Relaxed point defects in Hf2TiN (Immm)

Each is one defect in a periodic cell, named by the atoms that it adds and removes. Nearby atoms may have rearranged, and its site needn't be the most stable one. Unless it was free, the lattice is the bulk crystal's, which may come from another functional.

Cu in place of one Hf atom (CuHf29N15Ti15), relaxed in r2SCAN:
60
Lattice="0 0 -9.7193 -8.1708 -6.1286 4.8597 -8.1708 6.1286 -4.8597" pbc="T T T"
Hf -11.434 2.039 -11.217
Hf -8.171 1.977 -11.214
Hf -4.908 2.039 -11.217
Ti -9.746 4.121 -9.807
Ti -6.595 4.121 -9.807
Ti -13.054 0 -9.683
Ti -9.807 0 -9.65
Ti -6.535 0 -9.65
Ti -3.287 0 -9.683
Ti 0 0 -9.657
N -13.071 2.045 -9.69
N -3.271 2.045 -9.69
N -9.804 2.055 -9.704
N -6.537 2.055 -9.704
Hf -11.43 2.092 -8.19
Hf -8.171 2.108 -8.191
Hf -4.911 2.092 -8.19
Cu 0 0 -6.847
Hf -13.079 0 -6.371
Hf -9.801 0 -6.387
Hf -6.541 0 -6.387
Hf -3.263 0 -6.371
Hf -9.803 -4.131 -6.344
Hf -6.539 -4.131 -6.344
Hf -9.803 4.131 -6.344
Hf -6.539 4.131 -6.344
Ti -8.171 -2.051 -4.87
Ti -11.418 -2.042 -4.866
Ti -4.924 -2.042 -4.866
N -11.439 0 -4.865
N -8.171 0 -4.882
N -4.903 0 -4.865
Ti -11.418 2.042 -4.866
Ti -4.924 2.042 -4.866
Ti -8.171 2.051 -4.87
N -8.171 -4.103 -4.818
N -14.678 0 -4.839
N -1.664 0 -4.839
N -8.171 4.103 -4.818
Hf -9.792 0 -3.358
Hf -6.55 0 -3.358
Hf 0 0 -3.42
Hf -9.801 -4.086 -3.318
Hf -6.541 -4.086 -3.318
Hf -13.042 0 -3.335
Hf -3.299 0 -3.335
Hf -9.801 4.086 -3.318
Hf -6.541 4.086 -3.318
Hf -11.434 -2.039 -1.497
Hf -8.171 -1.977 -1.494
Hf -4.908 -2.039 -1.497
Ti -9.746 -4.121 -0.088
Ti -6.595 -4.121 -0.088
N -9.804 -2.055 0.016
N -6.537 -2.055 0.016
N -13.071 -2.045 0.029
N -3.271 -2.045 0.029
Hf -11.43 -2.092 1.53
Hf -8.171 -2.108 1.528
Hf -4.911 -2.092 1.53

Cu in place of one Ti atom (CuHf30N15Ti14), relaxed in r2SCAN:
60
Lattice="0 0 -9.7193 -8.1708 -6.1286 4.8597 -8.1708 6.1286 -4.8597" pbc="T T T"
Hf -8.171 2.046 -11.242
Hf -11.437 2.061 -11.23
Hf -4.905 2.061 -11.23
N -13.083 2.039 -9.719
N -9.799 2.042 -9.719
N -6.542 2.042 -9.719
N -3.259 2.039 -9.719
Ti -9.798 4.084 -9.719
Ti -6.544 4.084 -9.719
Hf -8.171 2.046 -8.197
Hf -11.437 2.061 -8.209
Hf -4.905 2.061 -8.209
Hf -9.793 -4.107 -6.364
Hf -6.549 -4.107 -6.364
Hf -13.087 0 -6.375
Hf -9.801 0 -6.377
Hf -6.541 0 -6.377
Hf -3.255 0 -6.375
Hf 0 0 -6.366
Hf -9.793 4.107 -6.364
Hf -6.549 4.107 -6.364
N -8.171 -4.119 -4.86
Ti -11.43 -2.044 -4.86
Ti -8.171 -2.032 -4.86
Ti -4.912 -2.044 -4.86
N -14.708 0 -4.86
N -11.439 0 -4.86
N -8.171 0 -4.86
N -4.902 0 -4.86
N -1.634 0 -4.86
Ti -11.43 2.044 -4.86
Ti -8.171 2.032 -4.86
Ti -4.912 2.044 -4.86
N -8.171 4.119 -4.86
Hf -9.793 -4.107 -3.356
Hf -6.549 -4.107 -3.356
Hf 0 0 -3.354
Hf -9.793 4.107 -3.356
Hf -6.549 4.107 -3.356
Hf -13.087 0 -3.345
Hf -9.801 0 -3.342
Hf -6.541 0 -3.342
Hf -3.255 0 -3.345
Hf -11.437 -2.061 -1.51
Hf -4.905 -2.061 -1.51
Hf -8.171 -2.046 -1.523
Ti -9.798 -4.084 0
Ti -6.544 -4.084 0
N -13.083 -2.039 0
N -9.799 -2.042 0
N -6.542 -2.042 0
N -3.259 -2.039 0
Ti -13.024 0 0
Ti -9.802 0 0
Ti -6.54 0 0
Ti -3.318 0 0
Cu 0 0 0
Hf -11.437 -2.061 1.51
Hf -4.905 -2.061 1.51
Hf -8.171 -2.046 1.523

Cu in place of one N atom (CuHf30N14Ti15), relaxed in r2SCAN:
60
Lattice="0 0 -9.7193 -8.1708 -6.1286 4.8597 -8.1708 6.1286 -4.8597" pbc="T T T"
Ti -8.207 6.096 -14.541
Hf -11.425 2.012 -11.237
Hf -8.17 2.017 -11.233
Hf -4.895 2.017 -11.233
N -13.091 2.025 -9.76
Ti -9.867 4.074 -9.822
Ti -13.028 -0.032 -9.682
Ti -9.817 0 -9.715
Ti -3.248 0 -9.715
Ti -6.532 0.065 -9.685
N -9.806 2.036 -9.705
N -3.259 2.036 -9.705
N -6.532 2.103 -9.731
Ti -6.532 4.139 -9.713
Hf -11.473 2.066 -8.217
Hf -8.167 2.107 -8.214
Hf -4.898 2.107 -8.214
Hf -9.811 -4.117 -6.377
Hf -13.046 -0.015 -6.375
Hf -6.532 0.045 -6.417
Hf -0.019 -0.015 -6.375
Hf -9.772 0.053 -6.409
Hf -3.292 0.053 -6.409
Hf -6.532 4.173 -6.362
Hf -9.826 3.982 -6.303
Ti -11.369 -2.054 -4.963
Ti -8.131 -2.059 -4.973
Ti -4.934 -2.059 -4.973
N -8.145 -4.103 -4.9
N -11.346 -0.011 -4.904
N -8.149 -0.007 -4.914
N -4.916 -0.007 -4.914
N -1.719 -0.012 -4.904
Ti -11.475 2.023 -4.805
Ti -8.14 2.039 -4.843
Ti -4.925 2.039 -4.843
N -8.162 4.056 -4.808
Cu -14.703 0.457 -4.107
Hf -9.763 -4.063 -3.357
Hf -6.532 -4.104 -3.388
Hf -9.718 -0.033 -3.367
Hf -6.532 0.017 -3.393
Hf -3.347 -0.034 -3.367
Hf -9.817 4.068 -3.312
Hf -6.532 4.125 -3.288
Hf -12.672 -0.213 -3.186
Hf -0.393 -0.213 -3.187
Hf -8.188 -1.956 -1.547
Hf -4.877 -1.956 -1.547
Hf -11.41 -2.147 -1.443
Ti -6.533 -3.882 -0.485
N -9.774 -2.046 0.026
N -3.291 -2.046 0.026
N -6.532 -1.931 -0.02
Ti -9.761 -4.106 0.054
N -13.074 -2.073 0.051
Hf -11.418 -2.06 1.548
Hf -8.144 -2.047 1.501
Hf -4.921 -2.047 1.501
Hf -6.532 -4.314 3.251
